Relaxed structures from a DFT study of these cases:
- an O vacancy with added Se near the interface of amorphous SiO2 on amorphous InGaZnO4 (model 2)
- an O vacancy near the interface of amorphous SiO2 on amorphous InGaZnO4 (model 2)

They can include metastable forms and reference structures, such as a clean host or a free molecule. Learned potentials proposed many of the starting structures, and made any amorphous part.

A periodic cell (Ga20In20O149SeSi35Zn20, charge +3, net moment 1 μB), relaxed in r2SCAN:
245
Lattice="11 0 0 0 11 0 0 0 26.7144" pbc="T T T"
O 4.71 3.204 0.016
In 8.365 5.781 0.053
In 0.013 9.044 0.073
Zn 8.989 1.218 0.211
O 6.963 1.485 0.189
O 3.533 9.056 0.179
Zn 10.72 3.54 0.574
O 7.201 3.981 0.557
O 6.697 6.918 0.752
Zn 5.846 0.167 0.895
O 6.766 9.494 0.897
O 9.714 10.605 1.033
Ga 2.54 10.525 1.093
Zn 2.664 7.567 1.232
O 9.738 7.88 1.319
Zn 2.317 2.553 1.69
O 3.927 6.21 1.681
O 4.21 0.085 1.786
O 9.549 2.437 1.801
O 1.435 9.196 1.817
O 1.005 4.098 1.988
O 9.07 5.365 2.062
O 1.586 0.85 2.167
Zn 10.701 6.57 2.307
In 8.424 9.209 2.257
Zn 10.545 0.731 2.458
In 7.876 3.457 2.554
In 5.687 6.649 2.565
O 1.464 6.846 2.945
O 3.384 3.268 3.076
In 2.784 5.235 3.152
O 6.582 2.038 3.365
O 7.427 7.647 3.442
Ga 4.572 10.25 3.423
O 8.99 10.826 3.482
O 6.736 5.078 3.618
Ga 1.626 8.602 3.617
In 0.025 3.585 3.733
O 3.543 8.743 3.687
O 6.386 10.197 3.741
Ga 8.476 6.009 3.788
Zn 4.787 2.38 3.975
O 0.108 1.602 4.206
Zn 1.912 0.84 4.256
Ga 7.288 0.703 4.428
O 9.126 4.08 4.355
O 4.402 6.226 4.418
O 10.032 6.784 4.392
O 3.864 0.598 4.471
O 0.901 10.012 4.619
O 1.496 4.639 5.05
Zn 6.877 8.671 5.099
Zn 10.04 0.001 5.161
Ga 5.721 5.138 5.285
Ga 3.716 7.696 5.434
O 1.8 7.784 5.535
O 8.616 1.305 5.6
O 4.585 3.608 5.607
O 5.022 9.001 5.946
Ga 2.746 3.588 6.04
In 0.257 6.338 6.015
O 8.373 9.572 6
O 6.63 6.76 6.099
O 6.162 0.961 6.198
O 2.308 1.778 6.192
In 8.977 3.239 6.319
O 7.039 4.254 6.373
Ga 1.105 9.467 6.446
In 4.298 0.039 6.471
O 10.953 10.941 6.921
O 9.544 5.325 7.021
O 3.946 6.682 7.062
Zn 6.06 2.732 7.155
Zn 7.822 0.432 7.261
O 10.83 2.986 7.286
Ga 7.741 5.831 7.253
O 2.68 9.894 7.268
Ga 0.856 1.476 7.351
O 10.891 8.315 7.439
Zn 5.547 7.734 7.471
Ga 9.098 8.883 7.502
O 2.766 4.061 7.814
O 7.991 2.293 8.077
O 1.053 6.098 8.171
Ga 2.931 5.859 8.316
O 8.289 7.438 8.31
Zn 10.892 4.526 8.412
O 4.41 0.635 8.541
O 8.374 10.168 8.704
Zn 3.306 2.479 8.812
O 5.407 3.106 8.932
O 1.622 1.448 9.027
O 7.057 5.407 9.003
O 5.427 8.782 8.996
Ga 0.631 7.791 9.196
In 3.545 9.723 9.154
O 2.518 7.805 9.623
Ga 8.579 2.721 9.741
Ga 5.577 4.691 9.833
Ga 8.624 6.221 9.758
O 9.444 4.439 9.929
O 3.978 5.654 9.886
Zn 9.821 10.668 9.953
O 9.957 1.579 10.116
O 0.343 9.483 10.07
In 7.068 9.076 10.16
In 5.325 1.378 10.308
O 10.376 6.917 10.308
Ga 0.695 2.058 10.473
O 3.719 2.639 10.777
O 1.128 3.856 10.802
O 3.408 10.586 11.037
O 7.347 2.141 11.068
O 7.851 7.237 11.12
Ga 3.506 7.114 11.152
Zn 10.841 5.167 11.315
O 6.064 10.658 11.273
O 8.71 9.819 11.462
Ga 2.839 3.975 11.597
O 5.942 4.806 11.69
In 1.486 10.082 11.7
O 5.145 7.913 11.753
O 0.911 1.083 11.985
In 9.613 8.051 12.226
O 2.877 5.729 12.315
O 2.638 8.332 12.413
In 7.597 0.378 12.489
Zn 6.762 3.354 12.549
In 6.492 6.608 12.624
In 4.385 9.709 12.675
O 10.767 6.319 12.871
O 2.913 3.328 13.332
O 0.236 9.054 13.296
Se 8.888 4.671 13.373
Zn 1.484 7.059 13.383
O 6.293 1.876 13.588
In 1.503 1.801 13.826
O 8.151 7.44 13.77
O 2.222 10.695 13.844
O 10.663 2.877 14.055
O 5.585 10.5 14.118
O 8.636 0.175 14.156
In 3.514 4.991 14.336
O 5.336 6.177 14.382
Si 1.017 9.846 14.53
Si 5.636 0.973 14.799
O 4.161 1.479 15.241
Si 9.815 3.535 15.22
O 2.241 6.424 15.158
O 0.009 10.908 15.202
Si 8.253 7.746 15.386
Si 9.414 10.593 15.4
O 4.114 8.182 15.617
O 1.52 8.823 15.648
O 9.241 8.988 15.584
O 1.783 2.539 15.691
Si 5.375 7.17 15.718
O 8.574 2.723 15.804
O 6.716 8.03 15.819
O 6.529 1.102 16.142
Si 2.611 7.734 16.089
Si 3.263 2.397 16.223
O 4.048 3.918 16.202
O 8.783 6.503 16.244
O 10.421 4.545 16.302
O 8.965 0.3 16.777
Si 7.949 1.544 16.763
O 5.181 6.163 16.953
Si 9.57 5.55 17.294
Si 4.783 4.698 17.492
O 3.198 1.919 17.738
O 2.592 7.572 17.667
O 6.071 3.884 17.932
O 8.528 4.7 18.159
O 7.866 2.118 18.256
O 10.515 6.384 18.274
O 0.747 0.821 18.456
Si 7.473 3.616 18.71
O 3.71 4.811 18.658
Si 2.027 1.791 18.855
Si 2.635 7.964 19.248
O 1.429 3.23 19.281
O 9.863 9.799 19.336
O 3.046 9.499 19.507
Si 10.856 0.076 19.618
Si 10.901 6.643 19.844
O 1.198 7.591 19.854
O 3.72 7.056 19.999
O 2.884 1.116 20.05
Si 3.857 5.466 20.151
O 7.384 3.712 20.3
O 9.938 1.177 20.4
O 0.175 5.198 20.54
O 9.758 7.493 20.615
Si 2.564 10.625 20.584
Si 1.305 4.035 20.687
O 5.337 5.251 20.674
Si 9.308 9.046 20.71
O 0.968 10.508 20.658
O 2.712 4.77 21.041
O 7.711 9.095 21.039
Si 6.492 4.45 21.436
Si 9.386 0.66 21.847
O 1.02 2.916 21.818
O 9.827 10.055 21.926
O 7.764 0.598 21.952
O 3.163 10.49 22.047
O 5.776 3.321 22.324
O 7.349 5.515 22.257
Si 7.226 10.072 22.27
O 5.635 9.934 22.352
O 10.03 1.608 22.981
Si 4.381 10.643 23.067
Si 0.472 2.318 23.204
O 4.829 1.141 23.445
O 9.614 5.013 23.408
O 8.834 7.444 23.411
Si 8.261 5.917 23.521
Si 5.24 2.671 23.669
O 7.804 9.771 23.77
O 1.377 1.247 24.047
O 3.885 3.398 24.24
O 0.494 3.524 24.27
O 0.917 6.061 24.293
Si 8.846 8.712 24.414
O 3.883 9.951 24.433
Si 10.771 4.932 24.501
O 6.402 2.862 24.797
O 3.196 7.367 24.838
O 7.525 5.658 24.909
O 10.266 9.272 24.895
Si 2.026 6.403 25.413
Si 3.993 8.671 25.39
O 5.571 8.315 25.45
Si 1.177 1.277 25.662
Si 3.412 3.557 25.765
O 8.161 8.187 25.824
O 2.692 4.987 25.974
O 10.217 4.949 26.054
O 10.753 1.839 26.202
O 2.338 2.376 26.304
O 1.503 10.818 26.282
Si 6.316 2.939 26.407
Si 6.721 8.253 26.542
O 1.272 7.182 26.621

A periodic cell (Ga20In20O149SeSi35Zn20, charge +3, net moment 1 μB), relaxed in r2SCAN:
245
Lattice="11 0 0 0 11 0 0 0 26.7144" pbc="T T T"
In 0.043 9.034 0.086
Zn 9.02 1.193 0.217
O 6.99 1.433 0.181
O 3.567 9.037 0.215
O 7.24 3.926 0.529
Zn 10.727 3.538 0.582
O 6.678 6.868 0.738
Zn 5.876 0.121 0.915
O 6.828 9.462 0.893
Ga 2.575 10.511 1.119
O 9.759 10.598 1.051
Zn 2.683 7.553 1.263
O 9.784 7.901 1.361
Zn 2.347 2.548 1.676
O 3.943 6.185 1.692
O 4.245 0.067 1.817
O 9.568 2.422 1.806
O 1.467 9.189 1.844
O 1.027 4.08 1.991
O 9.073 5.359 2.033
O 1.621 0.846 2.188
Zn 10.721 6.545 2.303
In 8.459 9.206 2.289
Zn 10.568 0.725 2.472
In 7.89 3.44 2.55
In 5.703 6.629 2.576
O 1.489 6.834 2.943
O 3.414 3.244 3.074
In 2.805 5.214 3.165
O 6.613 2.018 3.388
O 7.447 7.623 3.436
Ga 4.601 10.228 3.46
O 9.008 10.834 3.503
O 6.756 5.057 3.617
Ga 1.654 8.584 3.647
In 0.054 3.575 3.744
O 3.574 8.717 3.7
O 6.42 10.174 3.75
Ga 8.501 5.99 3.776
Zn 4.807 2.343 3.988
O 0.126 1.585 4.205
Zn 1.946 0.831 4.282
O 9.146 4.062 4.346
Ga 7.337 0.678 4.436
O 4.418 6.198 4.432
O 10.069 6.741 4.38
O 3.899 0.565 4.522
O 0.925 10.003 4.646
O 1.524 4.631 5.049
Zn 6.905 8.633 5.106
Zn 10.063 10.964 5.189
Ga 5.749 5.12 5.292
Ga 3.742 7.662 5.459
O 1.834 7.767 5.542
O 8.652 1.292 5.635
O 4.612 3.582 5.609
O 8.445 9.513 5.945
Ga 2.776 3.589 6.04
In 0.268 6.336 6.043
O 5.055 8.968 5.956
O 6.639 6.74 6.107
O 6.196 0.921 6.224
O 2.304 1.79 6.159
In 8.992 3.259 6.323
O 7.05 4.237 6.381
Ga 1.14 9.469 6.475
In 4.358 10.986 6.533
O 9.54 5.349 7.036
O 0.003 10.961 6.956
O 3.978 6.641 7.095
Zn 6.077 2.7 7.155
Zn 7.864 0.422 7.287
Ga 0.872 1.532 7.33
O 10.822 3.023 7.319
Ga 7.728 5.818 7.295
O 2.729 9.864 7.289
O 10.924 8.298 7.417
Zn 5.562 7.722 7.504
Ga 9.116 8.811 7.469
O 2.794 4.022 7.823
O 7.946 2.299 8.058
O 1.083 6.082 8.162
Ga 2.944 5.83 8.349
O 8.239 7.438 8.337
Zn 10.869 4.563 8.512
O 4.425 0.614 8.646
O 8.475 10.153 8.643
Zn 3.419 2.447 8.819
O 5.329 3.095 8.89
O 1.665 1.576 8.999
O 7.052 5.376 9.026
O 5.458 8.799 9.013
Ga 0.706 7.78 9.215
In 3.531 9.688 9.213
O 2.627 7.727 9.643
Ga 8.572 2.704 9.72
Zn 10.079 10.58 9.748
Ga 5.574 4.665 9.837
Ga 8.737 6.16 9.796
O 9.435 4.375 9.894
O 0.739 9.594 9.905
O 3.883 5.49 9.963
O 9.946 1.523 10.105
In 7.204 8.939 10.097
O 10.358 7.075 10.226
Ga 0.676 2.114 10.441
In 5.172 1.131 10.672
O 3.694 2.63 10.772
O 7.31 2.006 10.965
O 1.082 3.836 11.036
O 7.887 7.155 11.108
O 3.625 10.597 11.143
Ga 3.575 7.109 11.21
O 9.015 9.707 11.252
O 6.297 10.434 11.384
Ga 2.908 4.101 11.532
O 5.804 4.695 11.675
O 5.245 7.745 11.804
In 1.621 10.088 11.767
O 0.919 1.046 11.885
In 8.038 0.346 12.123
In 9.702 7.935 12.215
Zn 10.845 4.645 12.351
O 2.893 5.792 12.357
Zn 6.587 3.157 12.525
O 2.795 8.422 12.459
In 6.643 6.414 12.663
In 4.68 9.571 12.75
O 10.899 6.424 12.944
O 5.58 1.703 13.093
Se 8.446 4.378 13.151
O 3.046 3.421 13.326
O 0.334 9.154 13.324
Zn 1.513 7.237 13.41
In 1.688 1.907 13.574
O 8.124 7.59 13.707
O 0.092 3.341 13.927
O 2.171 10.903 13.916
O 8.605 0.005 13.974
In 3.546 5.144 14.313
O 5.392 6.168 14.439
O 5.399 10.507 14.405
Si 5.461 1.1 14.614
Si 1.008 9.987 14.591
O 2.297 6.574 15.166
O 4.028 1.633 15.304
Si 8.366 7.647 15.312
Si 9.316 10.492 15.304
O 10.896 10.936 15.269
O 6.714 1.717 15.509
Si 10.845 3.197 15.528
O 9.326 8.901 15.574
O 4.249 8.23 15.663
O 1.671 9.018 15.683
O 9.419 2.432 15.754
O 1.453 2.507 15.765
Si 5.448 7.143 15.781
O 9.085 6.35 15.939
O 6.883 7.809 15.97
Si 2.709 7.865 16.097
Si 3.049 2.474 16.261
O 3.712 4.019 16.264
Si 8.093 1.663 16.415
O 10.783 4.482 16.492
O 8.573 0.14 16.578
O 5.052 6.165 16.998
Si 9.673 5.485 17.175
Si 4.624 4.71 17.509
O 2.996 1.922 17.735
O 2.637 7.645 17.674
O 5.926 3.85 17.795
O 7.851 2.21 17.907
O 8.431 4.727 17.866
O 10.398 6.382 18.29
O 0.622 0.855 18.522
Si 7.395 3.649 18.47
O 3.649 4.786 18.756
Si 1.911 1.8 18.93
O 1.354 3.254 19.337
Si 2.607 7.973 19.261
O 9.784 9.814 19.386
O 3.006 9.505 19.563
Si 10.768 0.083 19.69
Si 10.841 6.653 19.831
O 1.144 7.594 19.801
O 2.813 1.121 20.081
O 7.306 3.736 20.073
O 3.658 7.053 20.052
Si 3.808 5.467 20.233
O 9.856 1.174 20.49
O 0.125 5.226 20.564
O 9.723 7.499 20.639
Si 2.509 10.626 20.627
Si 1.241 4.063 20.744
O 0.91 10.516 20.7
O 5.285 5.248 20.767
Si 9.252 9.039 20.753
O 2.653 4.776 21.12
O 7.661 9.077 21.096
Si 6.519 4.4 21.337
Si 9.336 0.638 21.941
O 0.94 2.922 21.851
O 9.784 10.034 21.982
O 7.717 0.566 22.072
O 7.461 5.413 22.143
O 3.124 10.499 22.084
O 5.884 3.244 22.267
Si 7.186 10.028 22.348
O 5.595 9.887 22.42
O 10.002 1.582 23.068
Si 4.348 10.638 23.099
Si 0.448 2.302 23.247
O 4.816 1.139 23.432
O 9.673 4.977 23.397
O 8.836 7.386 23.392
Si 8.292 5.844 23.457
Si 5.298 2.652 23.626
O 7.782 9.69 23.832
O 1.378 1.224 24.055
O 3.963 3.42 24.208
O 0.524 3.504 24.32
O 0.953 6.046 24.308
Si 8.856 8.63 24.425
Si 10.805 4.921 24.516
O 3.86 9.965 24.48
O 6.453 2.799 24.77
O 7.522 5.565 24.827
O 3.229 7.364 24.858
O 10.268 9.201 24.911
Si 2.066 6.388 25.427
Si 4.013 8.672 25.415
O 5.597 8.338 25.457
Si 1.213 1.263 25.675
Si 3.464 3.541 25.733
O 8.183 8.057 25.831
O 2.74 4.967 25.965
O 10.224 4.949 26.058
O 10.795 1.825 26.232
O 2.389 2.359 26.284
O 1.537 10.804 26.302
Si 6.353 2.882 26.378
O 1.306 7.162 26.637
Si 6.744 8.216 26.551
O 4.754 3.17 26.702
In 8.335 5.73 26.712

A periodic cell (Ga20In20O149SeSi35Zn20, charge +4), relaxed in r2SCAN:
245
Lattice="11 0 0 0 11 0 0 0 26.7144" pbc="T T T"
O 4.746 3.184 0.033
In 0.046 9.069 0.065
Zn 9.025 1.21 0.219
O 7.005 1.459 0.202
O 3.582 9.025 0.229
O 7.237 3.952 0.537
Zn 10.745 3.56 0.588
O 6.676 6.876 0.728
Zn 5.904 0.124 0.902
O 6.868 9.476 0.879
O 9.785 10.618 1.045
Ga 2.604 10.527 1.12
Zn 2.679 7.585 1.283
O 9.807 7.949 1.37
Zn 2.36 2.564 1.694
O 3.954 6.227 1.69
O 4.273 0.078 1.801
O 9.58 2.454 1.801
O 1.49 9.211 1.85
O 1.052 4.106 1.998
O 9.104 5.403 2.011
O 1.664 0.852 2.208
Zn 10.755 6.582 2.272
In 8.485 9.262 2.298
Zn 10.582 0.769 2.457
In 7.911 3.478 2.549
In 5.724 6.671 2.574
O 1.524 6.875 2.927
O 3.441 3.266 3.074
In 2.84 5.239 3.171
O 6.641 2.061 3.391
O 7.478 7.664 3.421
Ga 4.635 10.265 3.453
O 9.03 10.895 3.506
O 6.787 5.101 3.609
Ga 1.69 8.63 3.659
O 3.61 8.754 3.695
O 6.453 10.216 3.735
In 0.09 3.623 3.764
Ga 8.534 6.039 3.752
Zn 4.843 2.385 4.003
O 0.166 1.629 4.197
Zn 1.984 0.894 4.287
O 9.174 4.113 4.33
O 10.116 6.779 4.348
Ga 7.379 0.719 4.425
O 4.453 6.244 4.423
O 3.933 0.603 4.514
O 0.963 10.055 4.643
O 1.573 4.694 5.037
Zn 6.946 8.677 5.095
Zn 10.095 10.998 5.169
Ga 5.783 5.165 5.287
Ga 3.793 7.714 5.457
O 1.877 7.819 5.529
O 8.699 1.336 5.628
O 4.645 3.636 5.598
O 8.498 9.553 5.909
Ga 2.816 3.647 6.046
In 0.314 6.393 6.018
O 5.103 9.024 5.953
O 2.329 1.849 6.112
O 6.681 6.8 6.087
O 6.246 1.001 6.218
In 9.03 3.309 6.302
O 7.079 4.294 6.385
In 4.42 0.04 6.527
Ga 1.185 9.524 6.471
O 0.028 0.003 6.93
O 9.587 5.404 7.009
O 4.042 6.705 7.086
Zn 6.125 2.772 7.225
O 10.907 3.095 7.232
Zn 7.9 0.514 7.287
Ga 0.909 1.569 7.304
Ga 7.779 5.88 7.257
O 2.773 9.923 7.279
O 10.963 8.349 7.407
Ga 9.162 8.897 7.445
Zn 5.62 7.786 7.512
O 2.883 4.081 7.823
O 8.028 2.391 8.038
O 1.154 6.137 8.131
Ga 3.027 5.881 8.347
O 8.295 7.514 8.297
Zn 10.94 4.609 8.423
O 4.519 0.656 8.622
O 8.499 10.226 8.625
Zn 3.475 2.502 8.831
O 1.758 1.537 8.935
O 5.466 3.088 9.028
O 7.108 5.465 9.007
O 5.509 8.861 9.027
Ga 0.742 7.821 9.176
In 3.588 9.775 9.199
O 2.66 7.781 9.605
Ga 8.662 2.778 9.696
Ga 8.7 6.299 9.747
Zn 10.09 10.67 9.749
O 10.077 1.613 9.851
O 9.502 4.505 9.902
Ga 5.686 4.696 9.879
O 0.697 9.598 9.915
O 4.024 5.579 9.958
In 7.233 9.134 10.109
O 10.437 7 10.22
Ga 0.77 2.15 10.333
In 5.282 1.313 10.599
O 1.171 3.939 10.744
O 3.685 2.655 10.843
O 7.451 2.174 11.009
O 7.911 7.297 11.117
O 3.603 10.688 11.113
Ga 3.586 7.176 11.168
O 9.032 9.821 11.274
Zn 10.85 5.211 11.37
O 6.338 10.632 11.407
Ga 2.894 4.133 11.511
O 6.116 4.783 11.714
In 1.605 10.119 11.742
O 0.907 1.105 11.817
O 5.234 7.883 11.762
In 8.103 0.418 12.34
O 2.94 5.83 12.31
In 9.637 8.036 12.306
O 2.76 8.453 12.421
Zn 6.795 3.277 12.623
In 6.57 6.577 12.628
In 4.645 9.694 12.672
Se 9.272 2.852 12.824
O 10.822 6.381 12.824
O 5.684 1.885 13.199
O 2.785 3.524 13.34
Zn 1.452 7.214 13.319
O 0.296 9.093 13.316
In 1.626 1.897 13.546
O 8.191 7.211 13.775
O 2.005 10.915 13.921
O 8.371 10.304 14.004
O 10.698 3.016 14.054
In 3.465 5.178 14.32
O 5.346 6.149 14.401
O 5.255 10.582 14.363
Si 5.405 1.154 14.629
Si 0.889 9.953 14.602
O 2.2 6.611 15.112
O 3.933 1.691 15.245
O 10.679 10.791 15.266
Si 8.328 7.386 15.393
Si 9.158 10.163 15.385
O 6.644 1.589 15.624
O 1.349 2.468 15.715
Si 10.683 2.966 15.723
O 4.198 8.198 15.652
O 9.352 8.583 15.713
O 1.625 9.052 15.701
Si 5.39 7.109 15.764
O 6.834 7.761 15.925
O 9.315 2.182 16.041
O 8.859 6.044 16.083
Si 2.645 7.872 16.077
Si 2.959 2.486 16.241
O 3.613 4.03 16.271
Si 7.951 1.402 16.592
O 10.707 4.312 16.579
O 8.391 10.858 16.621
O 5.016 6.113 16.97
Si 9.581 5.273 17.306
Si 4.602 4.662 17.505
O 2.582 7.608 17.645
O 2.9 1.911 17.698
O 5.907 3.776 17.72
O 8.462 4.401 18.045
O 7.638 1.931 18.075
O 10.291 6.263 18.339
O 0.558 0.864 18.531
Si 7.278 3.436 18.546
O 3.689 4.726 18.794
Si 1.86 1.793 18.937
Si 2.542 7.945 19.233
O 1.326 3.253 19.35
O 9.749 9.81 19.4
O 2.938 9.478 19.538
Si 10.727 0.08 19.714
O 1.076 7.558 19.754
Si 10.782 6.611 19.856
O 2.793 1.098 20.047
O 3.599 7.032 20.02
O 7.104 3.59 20.123
Si 3.786 5.46 20.254
O 9.82 1.17 20.518
O 0.094 5.207 20.617
Si 2.483 10.608 20.611
O 9.678 7.488 20.65
O 0.884 10.522 20.709
Si 1.218 4.048 20.769
O 5.25 5.302 20.846
Si 9.218 9.031 20.767
O 2.628 4.765 21.132
O 7.628 9.082 21.114
Si 6.436 4.366 21.382
O 0.935 2.889 21.86
Si 9.317 0.628 21.974
O 9.762 10.021 21.994
O 7.699 0.564 22.117
O 7.479 5.327 22.126
O 3.117 10.491 22.06
O 5.772 3.242 22.317
Si 7.164 10.025 22.376
O 5.577 9.888 22.459
O 10.003 1.562 23.098
Si 4.309 10.623 23.114
Si 0.448 2.286 23.266
O 9.691 4.977 23.394
Si 8.291 5.808 23.432
O 8.799 7.362 23.37
O 4.755 1.119 23.499
Si 5.233 2.635 23.679
O 7.777 9.668 23.851
O 1.386 1.217 24.077
O 3.911 3.417 24.259
O 0.53 3.499 24.327
O 0.969 6.041 24.327
Si 8.858 8.601 24.411
Si 10.818 4.919 24.519
O 3.796 9.919 24.472
O 6.411 2.796 24.796
O 7.517 5.531 24.804
O 3.261 7.316 24.904
O 10.284 9.151 24.877
Si 4.02 8.651 25.422
Si 2.063 6.379 25.464
O 5.615 8.374 25.456
Si 1.216 1.266 25.694
Si 3.447 3.545 25.789
O 8.198 8.02 25.825
O 2.706 4.957 26.036
O 10.223 4.955 26.055
O 10.802 1.835 26.247
O 2.388 2.348 26.326
O 1.54 10.804 26.319
Si 6.343 2.898 26.404
Si 6.763 8.226 26.547
In 8.333 5.737 26.691
O 1.302 7.182 26.656

A periodic cell (Ga20In20O149SeSi35Zn20, charge +3, net moment 1 μB), relaxed in r2SCAN:
245
Lattice="11 0 0 0 11 0 0 0 26.7144" pbc="T T T"
O 4.762 3.178 0.035
In 8.44 5.824 0.088
In 0.054 9.033 0.051
O 3.533 9.053 0.121
Zn 9.051 1.222 0.223
O 7.038 1.508 0.244
Zn 10.784 3.54 0.578
O 7.24 4.017 0.611
O 6.704 6.927 0.741
Zn 5.903 0.179 0.888
O 6.805 9.498 0.899
O 9.763 10.595 1.034
Ga 2.581 10.509 1.073
Zn 2.708 7.558 1.213
O 9.771 7.856 1.288
Zn 2.387 2.546 1.678
O 3.978 6.221 1.7
O 4.263 0.05 1.76
O 9.623 2.442 1.82
O 1.483 9.18 1.813
O 1.081 4.09 1.981
O 9.14 5.372 2.082
O 1.654 0.842 2.152
In 8.47 9.207 2.246
Zn 10.757 6.592 2.321
Zn 10.615 0.725 2.451
In 7.946 3.462 2.572
In 5.745 6.647 2.577
O 1.519 6.845 2.953
O 3.448 3.265 3.071
In 2.842 5.232 3.157
O 6.655 2.039 3.374
O 7.49 7.646 3.446
Ga 4.64 10.235 3.4
O 9.06 10.813 3.485
O 6.805 5.089 3.642
Ga 1.695 8.599 3.62
In 0.095 3.58 3.722
O 3.605 8.74 3.706
O 6.452 10.188 3.74
Ga 8.546 6.016 3.81
Zn 4.858 2.386 3.966
Zn 1.996 0.844 4.238
O 0.193 1.602 4.2
O 3.947 0.591 4.449
Ga 7.362 0.695 4.427
O 9.206 4.095 4.365
O 10.093 6.807 4.412
O 4.465 6.229 4.452
O 0.973 10.009 4.62
O 1.563 4.65 5.043
Zn 10.131 0.022 5.147
Zn 6.949 8.664 5.11
Ga 5.8 5.154 5.308
Ga 3.772 7.687 5.47
O 8.705 1.319 5.582
O 4.667 3.616 5.598
O 1.859 7.779 5.556
Ga 2.827 3.613 6.03
In 0.316 6.337 6.033
O 5.096 8.978 5.959
O 8.436 9.566 6.022
O 6.708 6.776 6.149
O 6.258 0.943 6.18
O 2.398 1.8 6.152
In 9.06 3.263 6.324
In 4.393 0.005 6.432
O 7.116 4.276 6.392
Ga 1.169 9.478 6.453
O 0.042 10.976 6.908
O 9.591 5.36 7.042
Zn 6.144 2.722 7.095
O 4.006 6.686 7.134
O 2.762 9.881 7.247
Zn 7.941 0.453 7.254
Ga 0.952 1.515 7.306
O 10.92 3.023 7.276
Ga 7.792 5.835 7.322
Zn 5.614 7.74 7.512
O 10.966 8.362 7.498
Ga 9.171 8.886 7.52
O 2.825 4.076 7.806
O 8.099 2.317 8.052
O 1.079 6.134 8.191
Ga 2.939 5.866 8.349
Zn 10.948 4.544 8.442
O 8.36 7.473 8.414
O 4.489 0.602 8.478
O 8.505 10.204 8.711
Zn 3.456 2.467 8.756
O 5.45 3.101 8.839
O 1.745 1.502 8.973
O 5.512 8.803 9.028
O 7.047 5.477 9.064
In 3.592 9.705 9.139
Ga 0.688 7.859 9.266
O 2.602 7.767 9.612
Ga 8.641 2.731 9.746
O 9.484 4.481 9.912
Ga 5.627 4.614 9.863
Ga 8.674 6.234 9.856
O 3.846 5.46 10.041
Zn 9.975 10.672 9.957
In 7.235 9.047 10.117
O 0.592 9.618 10.078
In 5.459 1.238 10.204
O 10.049 1.609 10.158
Ga 0.779 2.156 10.369
O 10.454 7.015 10.423
O 1.179 3.981 10.568
O 3.942 2.671 10.797
O 7.363 2.019 10.898
O 3.593 10.658 10.992
Ga 3.398 7.16 11.237
O 7.856 7.226 11.217
Ga 2.899 4.207 11.265
Zn 10.975 5.283 11.294
O 6.221 10.531 11.289
O 8.867 9.862 11.458
O 5.901 4.662 11.703
O 5.114 7.673 11.778
In 1.647 10.328 11.758
O 1.252 1.376 11.91
O 2.361 5.918 12.264
In 7.744 0.549 12.37
O 2.674 8.55 12.413
Zn 5.117 3.087 12.492
In 9.42 8.09 12.466
In 4.637 9.596 12.513
In 6.516 6.384 12.722
O 3.235 3.57 13.018
O 10.242 6.034 12.954
O 6.004 1.667 13.323
Se 8.926 4.729 13.266
Zn 1.415 7.367 13.391
O 0.135 8.877 13.486
In 1.758 2.046 13.818
O 7.916 7.579 13.939
O 1.797 10.89 13.894
O 8.217 10.905 14.19
O 10.864 2.612 14.343
O 5.053 6.183 14.326
O 5.239 10.343 14.272
In 3.136 5.162 14.361
Si 5.4 0.886 14.639
Si 0.729 9.944 14.652
O 3.904 1.55 14.97
Si 9.839 3.523 15.112
O 1.938 6.669 15.156
O 10.581 10.826 15.293
O 2.352 3.542 15.427
Si 9.007 10.557 15.531
O 8.459 2.833 15.62
Si 8.025 7.666 15.582
Si 5.065 7.069 15.731
O 3.946 8.228 15.676
O 1.44 9.107 15.81
O 6.278 1.267 15.93
O 8.816 9.004 15.948
O 6.491 7.655 16.1
Si 3.42 2.572 16.167
O 10.468 4.546 16.192
Si 2.423 7.899 16.164
O 8.769 6.439 16.307
Si 7.66 1.77 16.6
O 4.708 3.418 16.619
O 8.586 0.471 16.791
O 4.442 5.987 16.768
O 2.6 1.756 17.245
Si 9.708 5.527 17.265
Si 4.891 4.682 17.614
O 2.373 7.669 17.732
O 7.378 2.441 18.028
O 6.415 4.878 18.024
O 10.653 6.421 18.213
O 8.925 4.564 18.285
O 0.486 0.75 18.388
Si 1.796 1.702 18.64
Si 7.529 3.904 18.699
O 3.922 4.442 18.855
O 1.325 3.151 19.185
Si 2.58 7.878 19.326
O 9.81 9.699 19.362
Si 10.746 0.011 19.631
O 2.849 1.02 19.66
O 3.068 9.364 19.701
Si 10.881 6.57 19.835
O 3.699 6.855 19.84
O 1.192 7.486 20.037
Si 3.821 5.305 20.238
O 7.327 3.824 20.279
O 9.819 1.095 20.418
O 0.061 5.084 20.477
Si 2.557 10.673 20.512
Si 1.19 3.922 20.614
O 9.69 7.388 20.578
O 0.955 10.562 20.629
Si 9.254 8.942 20.726
O 2.566 4.681 21.019
O 5.179 5.212 21.045
O 7.661 9 21.067
Si 6.48 4.417 21.524
O 0.928 2.779 21.734
Si 9.331 0.568 21.878
O 9.798 9.963 21.931
O 7.713 0.511 21.979
O 3.207 10.864 21.957
O 7.352 5.482 22.329
O 5.566 9.881 22.321
Si 7.161 9.991 22.277
O 5.939 3.146 22.357
O 10.001 1.506 23.008
Si 4.361 10.665 23.047
Si 0.444 2.237 23.171
O 9.644 4.992 23.408
O 8.879 7.419 23.424
O 4.959 1.044 23.645
Si 8.298 5.896 23.556
Si 5.36 2.598 23.73
O 7.75 9.7 23.774
O 1.376 1.197 24.028
O 3.992 3.356 24.239
O 0.508 3.473 24.204
O 0.971 6.004 24.288
O 3.75 9.835 24.286
Si 8.849 8.697 24.412
Si 10.811 4.886 24.486
O 6.506 2.878 24.853
O 3.271 7.278 24.851
O 10.257 9.295 24.892
O 7.588 5.653 24.96
Si 3.995 8.648 25.337
Si 2.073 6.345 25.415
O 5.595 8.397 25.429
Si 1.209 1.255 25.644
Si 3.478 3.511 25.755
O 8.18 8.177 25.83
O 2.732 4.925 25.975
O 10.266 4.916 26.043
O 10.803 1.84 26.205
O 2.402 2.325 26.273
O 1.516 10.795 26.274
Si 6.383 2.958 26.457
Si 6.733 8.264 26.535
O 1.316 7.15 26.608
